Relaxed structures: I4/mmm Hf3Te2(001) on Fm-3m MgO(100)

5 cells of Hf3Te2(001) on 8 of MgO(100), with [120] along [001]; the film is strained by +1.7% and +1.7% in the plane and −0.9% along its normal. The learned potential PET-MAD placed the film on the substrate, for up to three pairs of terminations. DFT then relaxed up to 6 Å on each side of the interface, with the rest of the substrate held and the rest of the film rigid, and the same atoms of each slab alone.

The strained slab of I4/mmm Hf3Te2(001) alone (30 Hf and 20 Te atoms), relaxed in r2SCAN+rVV10:
50
Lattice="5.9181 5.9181 0 -5.9181 5.9181 0 0 0 28" pbc="T T F"
Te 0.16 3.865 6.484
Te -3.391 5.048 6.484
Te 4.894 6.232 6.484
Te 1.344 7.416 6.484
Te -2.207 8.6 6.484
Hf 1.344 1.498 7.791
Hf -2.207 2.681 7.791
Hf 2.528 5.048 7.792
Hf -1.023 6.232 7.791
Hf 0.16 9.783 7.791
Hf 0.16 3.865 9.47
Hf -3.39 5.049 9.47
Hf 4.896 6.233 9.47
Hf 1.343 7.416 9.47
Hf -2.206 8.599 9.47
Hf 1.343 1.499 11.163
Hf -2.207 2.682 11.163
Hf 2.527 5.05 11.163
Hf -1.024 6.233 11.163
Hf 0.16 9.784 11.163
Te 0.16 3.865 12.463
Te -3.39 5.049 12.463
Te 4.895 6.233 12.463
Te 1.344 7.416 12.463
Te -2.207 8.6 12.463
Te 1.344 1.498 15.54
Te -2.207 2.681 15.54
Te 2.527 5.049 15.54
Te -1.024 6.232 15.54
Te 0.16 9.783 15.54
Hf 0.161 3.867 16.839
Hf -3.39 5.051 16.839
Hf 4.895 6.234 16.839
Hf 1.344 7.418 16.839
Hf -2.207 8.602 16.839
Hf 1.347 1.498 18.513
Hf -2.204 2.682 18.513
Hf 2.53 5.049 18.513
Hf -1.021 6.233 18.513
Hf 0.163 9.784 18.513
Hf 0.161 3.863 20.177
Hf -3.39 5.046 20.177
Hf 4.896 6.23 20.177
Hf 1.345 7.414 20.177
Hf -2.206 8.597 20.177
Te 1.349 1.495 21.481
Te -2.202 2.679 21.481
Te 2.532 5.046 21.481
Te -1.019 6.229 21.481
Te 0.165 9.78 21.481
